Relaxed structures from a DFT study of CH3CH(CH3)NCH2 adsorbed on Ni/Si-terminated NiSi(111)

They can include metastable forms and reference structures, such as a clean host or a free molecule. Learned potentials proposed many of the starting structures, and made any amorphous part.

A slab (C4H9NNi42Si48), relaxed in rev-vdW-DF2 with the first 51 atoms held:
104
Lattice="12.2077 0 0 -3.6401 9.4845 0 0 0 25" pbc="T T F"
Si 10.925 0.632 6
Si 5.643 3.794 6
Si 0.36 6.955 6
Ni 10.224 2.833 6.214
Ni 4.942 5.995 6.214
Ni -0.341 9.156 6.214
Si 5.426 0.475 6.349
Si 0.144 3.637 6.349
Si 7.069 6.798 6.349
Si 1.746 1.488 6.425
Si 8.671 4.65 6.425
Si 3.389 7.811 6.425
Ni 3.874 2.291 6.56
Ni -1.409 5.453 6.56
Ni 5.516 8.614 6.56
Si 8.455 1.331 6.774
Si 3.172 4.492 6.774
Si -2.11 7.654 6.774
Ni 6.365 2.25 7.511
Ni 1.083 5.412 7.511
Ni 8.008 8.573 7.511
Ni -0.119 1.743 7.78
Ni 6.806 4.905 7.78
Ni 1.523 8.066 7.78
Si 9.998 2.662 8.517
Si 4.716 5.824 8.517
Si -0.567 8.985 8.517
Ni 2.372 1.702 8.731
Ni 9.297 4.863 8.731
Ni 4.015 8.025 8.731
Si 6.102 0.357 8.942
Si 4.499 2.505 8.866
Si 0.82 3.518 8.942
Si -0.783 5.667 8.866
Si 7.745 6.68 8.942
Si 6.142 8.828 8.866
Ni 8.229 1.16 9.077
Ni 2.947 4.321 9.077
Ni -2.336 7.483 9.077
Si 0.603 0.2 9.291
Si 7.528 3.361 9.291
Si 2.246 6.522 9.291
Ni 10.721 1.119 10.028
Ni 5.438 4.28 10.028
Ni 0.156 7.441 10.028
Ni 4.236 0.612 10.296
Ni -1.046 3.773 10.296
Ni 5.879 6.934 10.296
Si 2.147 1.531 11.033
Si 9.072 4.692 11.033
Si 3.789 7.854 11.033
Ni 6.714 0.552 11.22
Ni 1.448 3.743 11.246
Ni 8.364 6.864 11.235
Si 8.839 1.308 11.4
Si 3.586 4.51 11.421
Si -1.71 7.66 11.415
Si 5.171 2.363 11.488
Si -0.11 5.54 11.481
Si 6.805 8.677 11.515
Ni 0.382 0.005 11.591
Ni 7.309 3.155 11.559
Ni 2.018 6.328 11.596
Si -0.261 2.229 11.711
Si 6.582 5.385 11.792
Si 1.335 8.55 11.793
Ni 9.761 3.09 12.493
Ni -0.776 9.441 12.535
Ni 4.474 6.306 12.557
Ni -2.005 5.748 12.842
Ni 3.304 2.614 12.862
Ni 4.944 8.983 12.942
Si 6.558 0.295 13.632
Si 8.18 6.569 13.633
Ni 5.773 2.535 13.709
Si 1.257 3.412 13.659
Ni 0.393 5.603 13.75
Ni -0.359 1.746 13.843
Ni 7.383 8.803 13.756
Si 7.893 3.379 13.918
Si 9.656 1.251 14.001
Ni 6.387 5.056 13.995
Si 2.541 6.317 13.959
Si -1.036 7.509 14.015
Ni 1.154 8.159 13.978
Si -2.668 9.381 13.959
Si 4.204 4.395 14.052
Si 4.228 0.904 14.223
Si -1.185 3.966 14.202
Si 5.813 7.24 14.269
N 8.901 2.529 15.343
C 9.993 3.477 15.779
H 7.294 1.386 15.99
H 9.529 4.374 16.221
C 8.115 1.934 16.489
H 10.628 2.989 16.533
H 9.393 0.166 16.623
H 6.94 3.749 16.781
C 8.953 0.935 17.278
C 7.493 3.007 17.376
H 9.767 1.426 17.832
H 8.31 0.424 18.01
H 8.252 3.528 17.979
H 6.782 2.531 18.067

A slab (C4H9NNi42Si48), relaxed in rev-vdW-DF2 with the first 51 atoms held:
104
Lattice="12.2077 0 0 -3.6401 9.4845 0 0 0 25" pbc="T T F"
Si 10.925 0.632 6
Si 5.643 3.794 6
Si 0.36 6.955 6
Ni 10.224 2.833 6.214
Ni 4.942 5.995 6.214
Ni -0.341 9.156 6.214
Si 5.426 0.475 6.349
Si 0.144 3.637 6.349
Si 7.069 6.798 6.349
Si 1.746 1.488 6.425
Si 8.671 4.65 6.425
Si 3.389 7.811 6.425
Ni 3.874 2.291 6.56
Ni -1.409 5.453 6.56
Ni 5.516 8.614 6.56
Si 8.455 1.331 6.774
Si 3.172 4.492 6.774
Si -2.11 7.654 6.774
Ni 6.365 2.25 7.511
Ni 1.083 5.412 7.511
Ni 8.008 8.573 7.511
Ni -0.119 1.743 7.78
Ni 6.806 4.905 7.78
Ni 1.523 8.066 7.78
Si 9.998 2.662 8.517
Si 4.716 5.824 8.517
Si -0.567 8.985 8.517
Ni 2.372 1.702 8.731
Ni 9.297 4.863 8.731
Ni 4.015 8.025 8.731
Si 6.102 0.357 8.942
Si 4.499 2.505 8.866
Si 0.82 3.518 8.942
Si -0.783 5.667 8.866
Si 7.745 6.68 8.942
Si 6.142 8.828 8.866
Ni 8.229 1.16 9.077
Ni 2.947 4.321 9.077
Ni -2.336 7.483 9.077
Si 0.603 0.2 9.291
Si 7.528 3.361 9.291
Si 2.246 6.522 9.291
Ni 10.721 1.119 10.028
Ni 5.438 4.28 10.028
Ni 0.156 7.441 10.028
Ni 4.236 0.612 10.296
Ni -1.046 3.773 10.296
Ni 5.879 6.934 10.296
Si 2.147 1.531 11.033
Si 9.072 4.692 11.033
Si 3.789 7.854 11.033
Ni 6.722 0.571 11.239
Ni 8.383 6.882 11.21
Ni 1.422 3.724 11.274
Si 8.853 1.351 11.393
Si 3.572 4.485 11.418
Si -1.689 7.688 11.413
Si 5.194 2.37 11.527
Si -0.111 5.544 11.462
Si 6.831 8.688 11.465
Ni 7.329 3.194 11.597
Ni 2.024 6.33 11.585
Ni -3.244 9.48 11.56
Si -0.318 2.213 11.783
Si 6.609 5.399 11.772
Si 1.332 8.555 11.795
Ni 4.472 6.282 12.528
Ni 9.737 3.126 12.589
Ni -0.785 9.476 12.567
Ni -2.008 5.795 12.811
Ni 4.94 8.881 12.805
Ni 3.302 2.61 12.886
Si 6.614 0.307 13.645
Si 8.19 6.613 13.599
Si 1.229 3.425 13.677
Ni 0.432 5.665 13.697
Ni 7.373 8.828 13.694
Ni 5.836 2.551 13.773
Si 0.931 0.035 13.932
Si 9.485 1.161 13.919
Ni 6.402 5.041 13.934
Si 2.575 6.348 13.939
Ni -0.513 1.844 13.958
Si 4.224 4.394 14.047
Si -1.044 7.555 14.015
Ni 1.169 8.192 13.987
Si 4.272 0.931 14.232
Si 8.003 3.349 14.177
Si -1.185 4.135 14.216
Si 5.831 7.22 14.227
N 10.321 3.952 15.79
C 8.881 3.773 15.885
H 8.386 4.691 16.256
H 8.619 2.951 16.579
H -0.056 4.266 16.688
C -1.096 4.103 17.029
H -1.498 6.237 17.185
H 11.41 1.963 17.277
C -1.527 5.339 17.821
C 11.088 2.829 17.875
H 9.66 5.224 18.216
H 10.081 2.625 18.269
H -0.442 2.933 18.734
H -0.852 5.497 18.674

A slab (C4H9NNi42Si48), relaxed in rev-vdW-DF2 with the first 51 atoms held:
104
Lattice="12.2077 0 0 -3.6401 9.4845 0 0 0 25" pbc="T T F"
Si 10.925 0.632 6
Si 5.643 3.794 6
Si 0.36 6.955 6
Ni 10.224 2.833 6.214
Ni 4.942 5.995 6.214
Ni -0.341 9.156 6.214
Si 5.426 0.475 6.349
Si 0.144 3.637 6.349
Si 7.069 6.798 6.349
Si 1.746 1.488 6.425
Si 8.671 4.65 6.425
Si 3.389 7.811 6.425
Ni 3.874 2.291 6.56
Ni -1.409 5.453 6.56
Ni 5.516 8.614 6.56
Si 8.455 1.331 6.774
Si 3.172 4.492 6.774
Si -2.11 7.654 6.774
Ni 6.365 2.25 7.511
Ni 1.083 5.412 7.511
Ni 8.008 8.573 7.511
Ni -0.119 1.743 7.78
Ni 6.806 4.905 7.78
Ni 1.523 8.066 7.78
Si 9.998 2.662 8.517
Si 4.716 5.824 8.517
Si -0.567 8.985 8.517
Ni 2.372 1.702 8.731
Ni 9.297 4.863 8.731
Ni 4.015 8.025 8.731
Si 6.102 0.357 8.942
Si 4.499 2.505 8.866
Si 0.82 3.518 8.942
Si -0.783 5.667 8.866
Si 7.745 6.68 8.942
Si 6.142 8.828 8.866
Ni 8.229 1.16 9.077
Ni 2.947 4.321 9.077
Ni -2.336 7.483 9.077
Si 0.603 0.2 9.291
Si 7.528 3.361 9.291
Si 2.246 6.522 9.291
Ni 10.721 1.119 10.028
Ni 5.438 4.28 10.028
Ni 0.156 7.441 10.028
Ni 4.236 0.612 10.296
Ni -1.046 3.773 10.296
Ni 5.879 6.934 10.296
Si 2.147 1.531 11.033
Si 9.072 4.692 11.033
Si 3.789 7.854 11.033
Ni 6.728 0.581 11.246
Ni 1.44 3.707 11.23
Ni 8.36 6.876 11.206
Si 8.867 1.347 11.418
Si 3.572 4.506 11.41
Si -1.726 7.633 11.397
Si 5.175 2.383 11.474
Si -0.119 5.518 11.52
Si 6.817 8.685 11.496
Ni 0.384 -0.001 11.564
Ni 7.303 3.171 11.598
Ni 2.023 6.331 11.591
Si 1.373 8.553 11.717
Si -0.337 2.225 11.791
Si 6.618 5.391 11.787
Ni 4.507 6.285 12.533
Ni -0.832 9.405 12.524
Ni 9.761 3.144 12.552
Ni 3.28 2.599 12.828
Ni -1.98 5.827 12.934
Ni 4.947 8.937 12.863
Si 1.26 3.411 13.633
Si 8.203 6.648 13.597
Si 6.538 0.253 13.658
Ni 5.684 2.455 13.736
Ni 7.404 8.864 13.731
Ni 0.457 5.648 13.765
Ni 1.272 8.075 13.848
Si 0.955 0.168 13.991
Si 9.488 1.242 14.044
Ni -0.525 1.887 13.99
Si 7.833 3.163 13.962
Si 4.251 4.356 14.011
Ni 6.445 5.004 13.971
Si 2.616 6.232 13.955
Si -0.92 7.572 14.055
Si 4.102 0.828 14.177
Si 5.863 7.223 14.236
Si -1.106 4.075 14.263
N -1.633 8.883 15.443
C 3.115 0.378 15.773
H 2.666 1.286 16.211
H 8.428 6.966 16.177
H -2.133 6.277 16.307
H 0.137 9.4 16.522
C 9.376 7.013 16.732
H 8.033 9.421 16.675
C -2.248 8.417 16.764
H 0.77 0.967 17.309
C -3.265 9.426 17.293
H -1.387 8.389 17.452
H 9.161 6.708 17.768
H 8.663 9.153 18.321

A slab (C4H9NNi42Si48), relaxed in rev-vdW-DF2 with the first 51 atoms held:
104
Lattice="12.2077 0 0 -3.6401 9.4845 0 0 0 25" pbc="T T F"
Si 10.925 0.632 6
Si 5.643 3.794 6
Si 0.36 6.955 6
Ni 10.224 2.833 6.214
Ni 4.942 5.995 6.214
Ni -0.341 9.156 6.214
Si 5.426 0.475 6.349
Si 0.144 3.637 6.349
Si 7.069 6.798 6.349
Si 1.746 1.488 6.425
Si 8.671 4.65 6.425
Si 3.389 7.811 6.425
Ni 3.874 2.291 6.56
Ni -1.409 5.453 6.56
Ni 5.516 8.614 6.56
Si 8.455 1.331 6.774
Si 3.172 4.492 6.774
Si -2.11 7.654 6.774
Ni 6.365 2.25 7.511
Ni 1.083 5.412 7.511
Ni 8.008 8.573 7.511
Ni -0.119 1.743 7.78
Ni 6.806 4.905 7.78
Ni 1.523 8.066 7.78
Si 9.998 2.662 8.517
Si 4.716 5.824 8.517
Si -0.567 8.985 8.517
Ni 2.372 1.702 8.731
Ni 9.297 4.863 8.731
Ni 4.015 8.025 8.731
Si 6.102 0.357 8.942
Si 4.499 2.505 8.866
Si 0.82 3.518 8.942
Si -0.783 5.667 8.866
Si 7.745 6.68 8.942
Si 6.142 8.828 8.866
Ni 8.229 1.16 9.077
Ni 2.947 4.321 9.077
Ni -2.336 7.483 9.077
Si 0.603 0.2 9.291
Si 7.528 3.361 9.291
Si 2.246 6.522 9.291
Ni 10.721 1.119 10.028
Ni 5.438 4.28 10.028
Ni 0.156 7.441 10.028
Ni 4.236 0.612 10.296
Ni -1.046 3.773 10.296
Ni 5.879 6.934 10.296
Si 2.147 1.531 11.033
Si 9.072 4.692 11.033
Si 3.789 7.854 11.033
Ni 6.727 0.552 11.244
Ni 1.425 3.727 11.257
Ni 8.345 6.882 11.265
Si 8.846 1.351 11.378
Si 3.576 4.5 11.423
Si -1.716 7.652 11.409
Si 5.156 2.363 11.499
Ni 7.289 3.161 11.548
Si -0.113 5.542 11.471
Si 6.775 8.701 11.453
Ni 2.02 6.327 11.587
Ni -3.262 9.479 11.554
Si -0.296 2.21 11.784
Si 6.584 5.379 11.803
Si 1.335 8.546 11.793
Ni -0.771 9.44 12.498
Ni 9.752 3.109 12.563
Ni 4.471 6.306 12.551
Ni -2.001 5.763 12.841
Ni 3.268 2.607 12.868
Ni 4.952 9.008 12.945
Ni 7.427 8.757 13.608
Si 6.54 0.286 13.653
Ni 5.703 2.51 13.731
Si 1.241 3.445 13.658
Ni 0.413 5.656 13.726
Si 8.19 6.516 13.656
Si 7.809 3.295 13.85
Si -2.644 9.432 13.9
Si 9.538 1.315 14.042
Ni -0.398 1.771 13.97
Si 4.181 4.39 14.043
Ni 6.364 5.039 14.005
Si 2.554 6.325 13.951
Si -1.041 7.541 14.022
Ni 1.157 8.162 13.984
Si 4.177 0.877 14.243
Si -1.163 4.069 14.216
Si 5.849 7.248 14.218
N 10.427 1.835 15.56
C 10.466 3.288 15.888
H 6.84 9.367 16.24
H 9.498 3.675 16.26
C 10.485 0.885 16.709
H -0.976 3.463 16.66
H 0.447 0.977 16.842
H 8.323 0.895 16.987
C 11.779 1.014 17.508
C 9.24 1.02 17.584
H -0.392 1.949 18.086
H 9.201 2.003 18.078
H 11.854 0.181 18.222
H 9.246 0.25 18.369

A slab (C4H9NNi42Si48), relaxed in rev-vdW-DF2 with the first 51 atoms held:
104
Lattice="12.2077 0 0 -3.6401 9.4845 0 0 0 25" pbc="T T F"
Si 10.925 0.632 6
Si 5.643 3.794 6
Si 0.36 6.955 6
Ni 10.224 2.833 6.214
Ni 4.942 5.995 6.214
Ni -0.341 9.156 6.214
Si 5.426 0.475 6.349
Si 0.144 3.637 6.349
Si 7.069 6.798 6.349
Si 1.746 1.488 6.425
Si 8.671 4.65 6.425
Si 3.389 7.811 6.425
Ni 3.874 2.291 6.56
Ni -1.409 5.453 6.56
Ni 5.516 8.614 6.56
Si 8.455 1.331 6.774
Si 3.172 4.492 6.774
Si -2.11 7.654 6.774
Ni 6.365 2.25 7.511
Ni 1.083 5.412 7.511
Ni 8.008 8.573 7.511
Ni -0.119 1.743 7.78
Ni 6.806 4.905 7.78
Ni 1.523 8.066 7.78
Si 9.998 2.662 8.517
Si 4.716 5.824 8.517
Si -0.567 8.985 8.517
Ni 2.372 1.702 8.731
Ni 9.297 4.863 8.731
Ni 4.015 8.025 8.731
Si 6.102 0.357 8.942
Si 4.499 2.505 8.866
Si 0.82 3.518 8.942
Si -0.783 5.667 8.866
Si 7.745 6.68 8.942
Si 6.142 8.828 8.866
Ni 8.229 1.16 9.077
Ni 2.947 4.321 9.077
Ni -2.336 7.483 9.077
Si 0.603 0.2 9.291
Si 7.528 3.361 9.291
Si 2.246 6.522 9.291
Ni 10.721 1.119 10.028
Ni 5.438 4.28 10.028
Ni 0.156 7.441 10.028
Ni 4.236 0.612 10.296
Ni -1.046 3.773 10.296
Ni 5.879 6.934 10.296
Si 2.147 1.531 11.033
Si 9.072 4.692 11.033
Si 3.789 7.854 11.033
Ni 6.735 0.566 11.207
Ni 1.444 3.707 11.223
Ni 8.333 6.89 11.339
Si 8.862 1.361 11.397
Si 3.58 4.5 11.411
Si -1.716 7.656 11.419
Si 6.798 8.712 11.423
Si 5.174 2.37 11.491
Si -0.091 5.523 11.47
Ni 7.309 3.166 11.577
Ni 2.035 6.331 11.58
Ni -3.247 9.477 11.563
Si -0.322 2.218 11.801
Si 6.587 5.36 11.79
Si 1.346 8.559 11.77
Ni 9.772 3.136 12.539
Ni 4.487 6.297 12.536
Ni -0.834 9.446 12.617
Ni -1.983 5.759 12.815
Ni 4.915 8.966 12.81
Ni 3.286 2.626 12.852
Si 6.566 0.311 13.613
Si 1.259 3.436 13.635
Ni 7.341 8.905 13.597
Ni 5.735 2.547 13.718
Ni 0.454 5.667 13.719
Si 7.872 3.278 13.944
Si 8.249 6.533 13.9
Si 0.886 0.102 13.965
Si 9.466 1.258 14.025
Ni -0.537 1.891 14.01
Si 4.215 4.411 14.039
Ni 6.417 5.035 13.996
Si 2.588 6.338 13.954
Si -0.943 7.486 13.952
Ni 1.203 8.185 13.953
Si 5.882 7.258 14.121
Si 4.234 0.92 14.201
Si -1.108 4.095 14.256
N -2.14 8.16 15.271
C 9.034 7.128 15.574
H 2.86 0.017 16.12
H 9.513 6.271 16.08
H 8.252 7.548 16.225
C -1.509 8.767 16.514
H -0.005 7.197 16.709
H 0.533 0.756 16.755
C -0.74 7.733 17.328
C 1.106 0.036 17.357
H -1.414 6.998 17.791
H -3.24 8.837 17.853
H 1.636 0.595 18.142
H -0.195 8.244 18.135
